Relaxed structures: P42/mmc PtS(112) on P4/nmm PrOI(001)

3 cells of PtS(112) on 7 of PrOI(001), with [20-1] along [120]; the film is strained by +3.4% and −1.5% in the plane and −1.4% along its normal. The learned potential PET-MAD placed the film on the substrate, for up to three pairs of terminations. DFT then relaxed up to 6 Å on each side of the interface, with the rest of the substrate held and the rest of the film rigid, and the same atoms of each slab alone.

The interface (28 I, 28 O, 28 Pr, 72 Pt and 72 S atoms), relaxed in r2SCAN+rVV10:
228
Lattice="4.1046 8.2093 0 -12.3139 4.1046 0 0 0 51.84" pbc="T T F"
I -10.26 4.103 6.554
I -6.155 4.103 6.554
I -2.05 4.103 6.554
I -10.259 8.208 6.554
I -6.155 8.208 6.554
I -2.05 8.208 6.554
I 2.054 8.208 6.554
Pr -4.101 2.047 8.491
Pr 0.004 2.047 8.491
Pr -8.206 6.152 8.491
Pr -4.101 6.152 8.491
Pr 0.004 6.152 8.491
Pr -8.206 10.256 8.491
Pr -4.101 10.256 8.491
O -2.05 2.049 9.698
O -12.31 4.103 9.699
O -8.205 4.103 9.699
O -4.1 4.103 9.699
O 0.004 4.103 9.699
O -10.259 6.154 9.698
O -6.154 6.154 9.698
O -2.049 6.154 9.698
O 2.055 6.154 9.698
O -8.205 8.208 9.699
O -4.1 8.208 9.699
O 0.004 8.208 9.699
O -6.154 10.258 9.698
O -2.049 10.258 9.698
Pr -10.262 4.105 10.916
Pr -6.157 4.105 10.916
Pr -2.052 4.105 10.916
Pr 2.052 4.105 10.916
Pr -6.157 8.209 10.916
Pr -2.052 8.209 10.916
Pr 2.052 8.209 10.916
I -4.105 2.052 12.795
I 0 2.052 12.795
I -8.209 6.157 12.795
I -4.105 6.157 12.795
I 0 6.157 12.795
I -8.209 10.262 12.795
I -4.105 10.262 12.795
I -10.262 4.105 15.916
I -6.157 4.105 15.916
I -2.052 4.105 15.916
I 2.052 4.105 15.916
I -6.157 8.209 15.916
I -2.052 8.209 15.916
I 2.052 8.209 15.916
Pr -4.105 2.052 17.795
Pr 0 2.052 17.795
Pr -8.209 6.157 17.795
Pr -4.105 6.157 17.795
Pr 0 6.157 17.795
Pr -8.209 10.262 17.795
Pr -4.105 10.262 17.795
O -4.101 8.222 18.947
O -6.152 2.055 19
O -2.05 2.055 19.004
O -12.31 4.106 18.973
O -8.207 4.103 19.007
O -4.096 4.092 18.984
O 0.001 4.104 18.966
O -10.252 6.153 18.986
O -6.157 6.152 18.952
O -2.053 6.155 18.954
O 2.05 6.163 18.96
O -8.21 8.21 18.969
O 0.002 8.223 18.984
O -6.154 10.274 18.977
Pr -6.143 8.22 20.139
Pr -10.272 4.101 20.168
Pr -6.138 4.11 20.154
Pr -2.039 4.123 20.162
Pr 2.047 4.121 20.152
Pr -2.062 8.199 20.161
Pr 2.062 8.198 20.165
I -4.127 6.204 21.92
I 0.136 2.06 22.035
I -8.053 6.204 21.965
I -0.079 6.195 21.96
I -8.305 10.267 22.024
I -4.038 2.026 22.138
I -4.146 10.193 22.118
S -2.032 8.539 24.598
S -8.943 4.472 24.692
Pt -7.847 6.484 24.732
S -6.663 8.542 24.688
Pt -4.97 2.337 24.759
S -3.816 4.38 24.834
S 0.79 4.43 24.761
S 2.912 8.469 24.79
Pt -4.363 8.632 24.858
Pt -1.558 4.511 25.039
Pt -11.241 4.578 24.985
Pt 1.972 6.357 25.018
S -6.112 3.187 26.532
Pt -1.657 7.261 26.521
Pt -7.827 9.359 26.529
Pt -2.367 1.133 26.571
Pt 1.137 3.091 26.598
Pt -8.489 3.178 26.569
Pt -5.056 5.246 26.561
S -8.834 7.292 26.579
S -3.982 7.297 26.611
S 0.677 7.312 26.565
S -1.18 3.103 26.707
S -6.697 11.372 26.656
S -6.154 6.086 28.436
S -8.913 10.182 28.438
Pt -5.761 1.99 28.483
S -3.435 1.982 28.455
Pt -11.885 3.984 28.515
Pt -2.309 3.997 28.51
Pt -8.474 6.091 28.505
S -1.268 6.065 28.504
Pt 1.06 6.108 28.49
Pt -5.062 8.121 28.483
S -3.987 10.166 28.51
S -10.8 6.021 28.56
S -0.708 0.752 30.343
S -3.445 4.857 30.343
S -6.181 8.962 30.343
Pt 0.372 2.799 30.368
S -8.123 4.845 30.396
S 1.454 4.845 30.396
Pt -5.784 4.851 30.371
Pt -2.364 6.904 30.368
S -1.282 8.95 30.396
Pt -8.52 8.956 30.371
Pt 1.057 8.956 30.371
Pt -5.101 11.009 30.368
S -10.312 3.61 32.233
S -0.735 3.61 32.233
S -3.471 7.714 32.233
S -5.414 3.598 32.286
Pt -3.074 3.604 32.261
Pt -9.232 5.656 32.258
Pt 0.345 5.656 32.258
S -8.15 7.702 32.286
Pt -5.811 7.708 32.261
S 1.427 7.702 32.286
Pt 3.767 7.708 32.261
Pt -2.391 9.761 32.258
Pt -6.523 4.409 34.148
S -10.339 6.467 34.123
S -0.762 6.467 34.123
Pt -9.259 8.514 34.148
Pt 0.318 8.514 34.148
S -3.498 10.571 34.123
S -2.704 2.35 34.175
Pt -0.365 2.356 34.151
S -5.441 6.455 34.175
Pt -3.101 6.461 34.151
S -8.177 10.559 34.175
Pt -5.838 10.566 34.151
Pt -3.813 3.161 36.038
Pt -9.969 5.213 36.041
S -7.63 5.219 36.013
Pt -0.392 5.213 36.041
S 1.948 5.219 36.013
Pt -6.55 7.266 36.038
Pt 3.028 7.266 36.038
Pt -3.128 9.318 36.041
S -0.789 9.324 36.013
S 0.005 1.102 36.066
S -2.731 5.207 36.066
S -5.468 9.312 36.066
Pt -1.104 1.914 37.928
Pt -7.26 3.966 37.931
S -4.92 3.971 37.903
Pt -3.84 6.018 37.928
Pt -9.996 8.07 37.931
S -7.657 8.076 37.903
Pt -0.419 8.07 37.931
S 1.921 8.076 37.903
Pt -6.577 10.123 37.928
S -9.599 3.959 37.955
S -0.022 3.959 37.955
S -2.758 8.064 37.955
S -6.89 2.712 39.845
Pt -4.55 2.718 39.821
S -2.211 2.724 39.792
Pt -10.708 4.771 39.818
Pt -1.131 4.771 39.818
S -9.626 6.817 39.845
Pt -7.287 6.823 39.821
S -4.947 6.829 39.792
S -0.049 6.817 39.845
Pt 2.291 6.823 39.821
Pt -3.867 8.876 39.818
S -7.684 10.933 39.792
S 0.481 1.514 41.648
S -2.255 5.619 41.648
S -4.992 9.723 41.648
Pt -1.845 1.449 41.672
S -4.171 1.476 41.737
Pt -8.039 3.569 41.657
Pt 1.538 3.569 41.657
S -6.908 5.581 41.737
Pt -4.582 5.554 41.672
S 2.67 5.581 41.737
Pt -1.198 7.673 41.657
Pt -7.318 9.659 41.672
S -9.162 4.407 43.5
S 0.415 4.407 43.5
S -2.321 8.511 43.5
S -4.22 4.319 43.595
Pt -11.477 4.434 43.644
Pt -1.899 4.434 43.644
S -6.956 8.423 43.595
S 2.621 8.423 43.595
Pt -4.636 8.538 43.644
Pt -5.242 2.264 43.677
Pt -7.978 6.369 43.677
Pt 1.599 6.369 43.677
Pt -2.889 1.153 45.084
Pt 0.734 2.842 45.075
Pt -5.625 5.257 45.084
Pt -2.002 6.947 45.075
Pt -8.361 9.362 45.084
Pt -4.738 11.052 45.075
S -1.577 2.98 45.434
S -6.596 3.157 45.356
S -4.313 7.085 45.434
S -9.332 7.261 45.356
S 0.246 7.261 45.356
S -7.05 11.189 45.434

The strained slab of P42/mmc PtS(112) alone (72 Pt and 72 S atoms), relaxed in r2SCAN+rVV10:
144
Lattice="4.1046 8.2093 0 -12.3139 4.1046 0 0 0 34.56" pbc="T T F"
S -8.673 4.649 6.906
S 0.905 4.649 6.906
S -1.832 8.754 6.906
S -0.932 0.41 6.973
S -3.668 4.515 6.973
S -6.405 8.619 6.973
Pt -4.7 2.421 7.205
Pt -11.001 4.749 7.25
Pt -1.423 4.749 7.25
Pt -7.436 6.526 7.205
Pt 2.141 6.526 7.205
Pt -4.16 8.853 7.25
Pt -2.205 1.289 8.716
Pt -8.313 3.248 8.729
Pt 1.264 3.248 8.729
Pt -4.941 5.393 8.716
Pt -1.472 7.352 8.729
Pt -7.678 9.498 8.716
S -5.982 3.354 8.761
S -8.718 7.459 8.761
S 0.859 7.459 8.761
S -1.045 3.274 8.861
S -3.782 7.379 8.861
S -6.518 11.483 8.861
S -3.279 2.113 10.634
S -6.015 6.218 10.634
S -8.752 10.322 10.634
Pt -5.611 2.152 10.696
Pt -11.716 4.116 10.712
Pt -2.139 4.116 10.712
S -10.67 6.178 10.72
S -1.092 6.178 10.72
Pt -8.347 6.257 10.696
Pt 1.231 6.257 10.696
Pt -4.875 8.22 10.712
S -3.829 10.282 10.72
S -0.564 0.879 12.531
S -3.3 4.984 12.531
S -6.037 9.088 12.531
Pt 0.516 2.926 12.556
S -7.979 4.972 12.584
Pt -5.639 4.978 12.559
S 1.599 4.972 12.584
Pt -2.22 7.031 12.556
Pt -8.376 9.083 12.559
S -1.138 9.076 12.584
Pt 1.202 9.083 12.559
Pt -4.957 11.135 12.556
S -10.168 3.736 14.421
Pt -2.93 3.731 14.449
S -0.591 3.736 14.421
Pt -9.088 5.783 14.446
Pt 0.489 5.783 14.446
Pt -5.666 7.835 14.449
S -3.327 7.841 14.421
Pt 3.911 7.835 14.449
Pt -2.247 9.888 14.446
S -5.269 3.724 14.473
S -8.006 7.829 14.473
S 1.572 7.829 14.473
S -7.459 2.489 16.311
Pt -0.22 2.483 16.339
Pt -6.378 4.536 16.336
S -10.195 6.593 16.311
Pt -2.957 6.588 16.339
S -0.618 6.593 16.311
Pt -9.115 8.64 16.336
Pt 0.463 8.64 16.336
Pt -5.693 10.692 16.339
S -2.56 2.477 16.363
S -5.296 6.581 16.363
S -8.033 10.686 16.363
Pt -3.669 3.288 18.226
Pt -9.825 5.34 18.229
S -7.486 5.346 18.201
Pt -0.247 5.34 18.229
S 2.092 5.346 18.201
Pt -6.405 7.393 18.226
Pt 3.172 7.393 18.226
Pt -2.984 9.445 18.229
S -0.645 9.45 18.201
S 0.15 1.229 18.253
S -2.587 5.334 18.253
S -5.323 9.438 18.253
Pt -0.96 2.041 20.116
S -9.455 4.086 20.143
Pt -7.115 4.093 20.119
S -4.776 4.098 20.09
S 0.123 4.086 20.143
Pt -3.696 6.145 20.116
Pt -9.852 8.197 20.119
S -7.513 8.203 20.09
S -2.614 8.191 20.143
Pt -0.274 8.197 20.119
S 2.065 8.203 20.09
Pt -6.432 10.25 20.116
S -6.745 2.839 22.033
Pt -4.406 2.845 22.008
S -2.067 2.851 21.98
Pt -10.564 4.898 22.006
Pt -0.986 4.898 22.006
S -9.482 6.943 22.033
Pt -7.142 6.95 22.008
S 0.096 6.943 22.033
Pt 2.435 6.95 22.008
S -4.803 6.955 21.98
Pt -3.723 9.002 22.006
S -7.539 11.06 21.98
S 0.625 1.641 23.836
Pt -7.895 3.695 23.845
Pt 1.683 3.695 23.845
S -2.111 5.746 23.836
Pt -1.054 7.8 23.845
S -4.848 9.85 23.836
S -4.027 1.603 23.925
Pt -1.701 1.576 23.86
S -6.764 5.707 23.925
Pt -4.437 5.681 23.86
S 2.814 5.707 23.925
Pt -7.174 9.786 23.86
S -9.018 4.533 25.688
S 0.56 4.533 25.688
S -2.177 8.638 25.688
S -4.075 4.446 25.783
Pt -11.332 4.561 25.831
Pt -1.755 4.561 25.831
S -6.812 8.55 25.783
S 2.766 8.55 25.783
Pt -4.491 8.665 25.831
Pt -5.098 2.391 25.865
Pt -7.834 6.495 25.865
Pt 1.743 6.495 25.865
Pt -2.744 1.279 27.272
Pt -8.699 2.969 27.263
Pt 0.879 2.969 27.263
Pt -5.481 5.384 27.272
Pt -1.858 7.074 27.263
Pt -8.217 9.489 27.272
S -6.451 3.283 27.544
S -9.188 7.388 27.544
S 0.39 7.388 27.544
S -1.432 3.107 27.621
S -4.169 7.212 27.621
S -6.905 11.316 27.621
